Relaxed structures: Pbca ZnAs(010) on I-42d CuInS2(110)

2 cells of ZnAs(010) on 2 of CuInS2(110), with [001] along [1-10]; the film is strained by +3.2% and −1.9% in the plane and +0.0% along its normal. The learned potential PET-MAD placed the film on the substrate, for up to three pairs of terminations. DFT then relaxed up to 6 Å on each side of the interface, with the rest of the substrate held and the rest of the film rigid, and the same atoms of each slab alone.

The interface (56 As, 24 Cu, 24 In, 48 S and 56 Zn atoms), relaxed in r2SCAN+rVV10:
208
Lattice="4.4591 6.3681 0 -9.0945 6.3681 0 0 0 60.48" pbc="T T F"
S 1.046 3.769 6.836
S -1.272 10.137 6.836
S -1.075 0.843 6.96
S -3.393 7.211 6.96
Cu -0.854 2.984 7.636
In -5.427 5.997 7.568
In 1.35 5.997 7.568
Cu -3.172 9.352 7.636
Cu -4.719 3.312 8.818
Cu 2.058 3.312 8.818
S -2.435 3.916 8.905
S -4.753 10.284 8.905
In -9.027 6.399 8.985
In -2.251 6.399 8.985
S -6.765 7.344 9.125
S 0.012 7.344 9.125
S -5.639 4.064 10.81
S 1.138 4.064 10.81
In -1.183 3.179 10.919
Cu -5.688 6.367 10.919
Cu 1.089 6.367 10.919
In -3.501 9.547 10.919
S -3.504 7.072 11.045
S 3.273 7.072 11.045
S -6.908 7.072 12.756
S -0.131 7.072 12.756
Cu 0 0 12.869
In -4.547 3.184 12.869
In 2.229 3.184 12.869
Cu -2.318 6.368 12.869
S -2.231 4.072 12.982
S -4.549 10.441 12.982
S -1.072 0.888 14.7
S -3.39 7.256 14.7
Cu -1.159 3.184 14.813
In -5.706 6.368 14.813
In 1.071 6.368 14.813
Cu -3.477 9.552 14.813
S 1.028 3.888 14.925
S -1.29 10.256 14.925
S -2.36 3.888 16.643
S -4.678 10.256 16.643
In 0 0 16.756
Cu -4.547 3.184 16.756
Cu 2.23 3.184 16.756
In -2.318 6.368 16.756
S -6.778 7.256 16.869
S -0.001 7.257 16.869
S -5.619 4.072 18.587
S 1.157 4.073 18.587
In -1.159 3.184 18.7
Cu -5.706 6.368 18.7
Cu 1.071 6.368 18.7
In -3.477 9.552 18.7
S -3.519 7.072 18.812
S 3.257 7.072 18.812
S -6.908 7.072 20.53
S -0.131 7.072 20.53
Cu 0 0 20.643
In -4.547 3.184 20.643
In 2.23 3.184 20.643
Cu -2.318 6.368 20.643
S -2.231 4.072 20.756
S -4.549 10.441 20.756
S -1.072 0.888 22.474
S -3.39 7.256 22.474
Cu -1.159 3.184 22.587
In -5.706 6.368 22.587
In 1.071 6.368 22.587
Cu -3.477 9.552 22.587
S 1.028 3.888 22.699
S -1.29 10.256 22.699
S -2.457 3.91 24.273
S -4.703 10.226 24.387
Cu -6.852 9.464 24.487
In -4.643 12.695 24.535
In -2.352 6.372 24.563
Cu -0.152 9.547 24.56
S -6.774 7.2 24.723
S -0.024 7.261 24.665
In -1.164 3.076 26.199
S 1.106 4.071 26.218
S -5.694 4.089 26.364
Cu 1.036 6.361 26.529
In -3.534 9.595 26.474
S 3.265 7.011 26.624
S -3.573 7.125 26.638
Cu -5.761 6.376 26.674
S -2.406 4.062 28.014
Cu -2.005 6.278 28.02
In -0.205 9.559 28.433
Cu 0.064 0.183 28.533
In 1.894 3.514 28.511
S -0.014 7.047 28.475
S -4.595 10.559 28.464
S -6.848 7.231 28.594
Zn -3.766 9.858 30.517
Zn 0.938 6.573 30.568
As 3.386 7.117 30.653
Zn -2.217 6.667 30.778
As -1.21 10.306 30.791
As -1.868 4.226 30.86
As -6.654 7.482 30.933
Zn 2.036 3.716 31.028
As -4.366 7.772 31.742
As -0.74 8.231 31.956
As -5.276 11.471 31.976
As 0.107 4.783 32.139
Zn -3.854 5.159 32.133
Zn -2.674 2.223 32.173
Zn 0.286 2.162 32.242
Zn -7.269 5.403 32.197
Zn -5.028 8.612 34.082
Zn 2.804 5.354 34.21
Zn -1.752 8.532 34.19
Zn -0.576 5.484 34.327
As -7.6 8.189 34.424
As -2.109 1.503 34.474
As -6.653 4.692 34.467
As -3.087 5.004 34.487
As 1.15 3.979 35.527
As -3.397 7.163 35.527
As 0.207 7.46 35.531
As -4.34 10.644 35.531
Zn -0.161 0.46 35.807
Zn -1.395 3.518 35.808
Zn -4.708 3.644 35.807
Zn -5.943 6.702 35.808
Zn 2.065 3.643 37.792
Zn 0.833 6.702 37.794
Zn -2.482 6.827 37.792
Zn -3.714 9.886 37.794
As -1.085 0.796 38.07
As -5.632 3.981 38.07
As -2.028 4.276 38.07
As -6.575 7.46 38.07
As 0.113 4.702 39.142
As -4.434 7.886 39.142
As -0.828 8.185 39.133
As -5.375 11.369 39.133
Zn 0.574 2.155 39.414
Zn -2.746 2.27 39.41
Zn -3.974 5.338 39.414
Zn -7.293 5.455 39.41
Zn 2.808 5.337 41.401
Zn -0.512 5.455 41.407
Zn -1.739 8.521 41.401
Zn -5.059 8.639 41.407
As -2.112 1.516 41.673
As -6.659 4.701 41.673
As -3.05 5.001 41.68
As -7.597 8.185 41.68
As 1.15 3.979 42.742
As -3.397 7.163 42.742
As 0.207 7.46 42.746
As -4.34 10.644 42.746
Zn -0.161 0.46 43.022
Zn -1.395 3.518 43.024
Zn -4.708 3.644 43.022
Zn -5.943 6.702 43.024
Zn 2.065 3.643 45.008
Zn 0.833 6.702 45.009
Zn -2.482 6.827 45.008
Zn -3.714 9.886 45.009
As -1.085 0.796 45.285
As -5.632 3.981 45.285
As -2.028 4.276 45.285
As -6.575 7.46 45.285
As -0.828 8.185 46.349
As -5.375 11.369 46.349
As 0.113 4.702 46.357
As -4.434 7.886 46.357
Zn 0.574 2.155 46.63
Zn -2.746 2.27 46.626
Zn -3.974 5.338 46.63
Zn -7.293 5.455 46.626
Zn 2.808 5.337 48.616
Zn -0.512 5.455 48.622
Zn -1.739 8.521 48.616
Zn -5.059 8.639 48.622
As -2.112 1.516 48.889
As -6.659 4.701 48.889
As -3.05 5.001 48.895
As -7.597 8.185 48.895
As 1.162 3.99 49.939
As -3.385 7.174 49.939
As 0.199 7.455 49.94
As -4.348 10.639 49.94
Zn -0.171 0.452 50.215
Zn -1.383 3.543 50.219
Zn -4.718 3.636 50.215
Zn -5.93 6.727 50.219
Zn 2.124 3.985 52.218
Zn 0.525 6.55 52.215
Zn -2.423 7.169 52.218
Zn -4.022 9.734 52.215
As -1.926 4.426 52.466
As 3.273 7.023 52.459
As -6.473 7.61 52.466
As -1.274 10.207 52.459
Zn -2.953 2.346 53.119
Zn 0.421 2.33 53.118
Zn -7.5 5.53 53.119
Zn -4.126 5.514 53.118
As 0.116 4.666 53.805
As -4.431 7.85 53.805
As -0.796 8.211 53.806
As -5.343 11.395 53.806

The strained slab of Pbca ZnAs(010) alone (56 As and 56 Zn atoms), relaxed in r2SCAN+rVV10:
112
Lattice="4.4591 6.3681 0 -9.0945 6.3681 0 0 0 38.4" pbc="T T F"
As -2.076 4.258 7.594
As 3.277 7.062 7.593
As -6.623 7.442 7.594
As -1.27 10.246 7.593
Zn 2.135 3.41 8.251
Zn -2.412 6.594 8.251
Zn 0.968 6.576 8.251
Zn -3.58 9.76 8.25
As -0.033 4.487 8.931
As -4.58 7.671 8.931
As -0.786 8.246 8.928
As -5.333 11.43 8.928
Zn 0.46 1.726 9.174
Zn -2.486 2.361 9.17
Zn -4.088 4.91 9.174
Zn -7.034 5.545 9.17
Zn 2.757 5.277 11.187
Zn -0.583 5.36 11.189
Zn -5.13 8.544 11.189
Zn -1.79 8.461 11.187
As -3.124 4.923 11.467
As 2.292 7.818 11.462
As -7.671 8.107 11.467
As -2.255 11.002 11.462
As 1.092 3.907 12.514
As -3.455 7.091 12.514
As 0.149 7.388 12.518
As -4.398 10.572 12.518
Zn -0.219 0.388 12.793
Zn -1.453 3.446 12.795
Zn -4.766 3.572 12.793
Zn -6.001 6.63 12.795
Zn 2.007 3.57 14.779
Zn 0.776 6.63 14.78
Zn -2.54 6.754 14.779
Zn -3.772 9.814 14.78
As -2.086 4.204 15.056
As 3.317 7.092 15.056
As -6.633 7.388 15.056
As -1.231 10.276 15.056
As 0.055 4.629 16.128
As -4.492 7.813 16.128
As -0.886 8.113 16.12
As -5.433 11.297 16.12
Zn 0.516 2.082 16.401
Zn -2.804 2.198 16.397
Zn -4.032 5.266 16.401
Zn -7.351 5.382 16.397
Zn 2.75 5.265 18.387
Zn -0.57 5.383 18.393
Zn -1.797 8.449 18.387
Zn -5.117 8.566 18.393
As -3.108 4.928 18.666
As 2.289 7.812 18.66
As -7.655 8.112 18.666
As -2.258 10.996 18.66
As 1.092 3.907 19.729
As -3.455 7.091 19.729
As 0.149 7.388 19.733
As -4.398 10.572 19.733
Zn -0.219 0.388 20.009
Zn -1.453 3.446 20.01
Zn -4.766 3.572 20.009
Zn -6.001 6.63 20.01
Zn 2.007 3.57 21.994
Zn 0.776 6.63 21.996
Zn -2.54 6.754 21.994
Zn -3.772 9.814 21.996
As -2.086 4.204 22.272
As 3.317 7.092 22.272
As -6.633 7.388 22.272
As -1.231 10.276 22.272
As 0.055 4.629 23.344
As -4.492 7.813 23.344
As -0.886 8.113 23.336
As -5.433 11.297 23.336
Zn 0.516 2.082 23.617
Zn -2.804 2.198 23.613
Zn -4.032 5.266 23.617
Zn -7.351 5.382 23.613
Zn 2.75 5.265 25.603
Zn -0.57 5.383 25.609
Zn -1.797 8.449 25.603
Zn -5.117 8.566 25.609
As -3.108 4.928 25.882
As 2.289 7.812 25.875
As -7.655 8.112 25.882
As -2.258 10.996 25.875
As 1.104 3.917 26.925
As -3.443 7.101 26.925
As 0.141 7.383 26.927
As -4.406 10.567 26.927
Zn -0.229 0.379 27.202
Zn -1.441 3.47 27.205
Zn -4.776 3.563 27.202
Zn -5.988 6.654 27.205
Zn 2.066 3.912 29.204
Zn 0.468 6.478 29.202
Zn -2.481 7.096 29.204
Zn -4.08 9.662 29.202
As 3.215 6.95 29.446
As -1.332 10.134 29.446
As -1.984 4.353 29.453
As -6.531 7.537 29.453
Zn -3.011 2.273 30.105
Zn 0.363 2.258 30.104
Zn -4.184 5.442 30.104
Zn -7.558 5.457 30.105
As 0.058 4.594 30.792
As -4.489 7.778 30.792
As -0.854 8.138 30.792
As -5.401 11.322 30.792
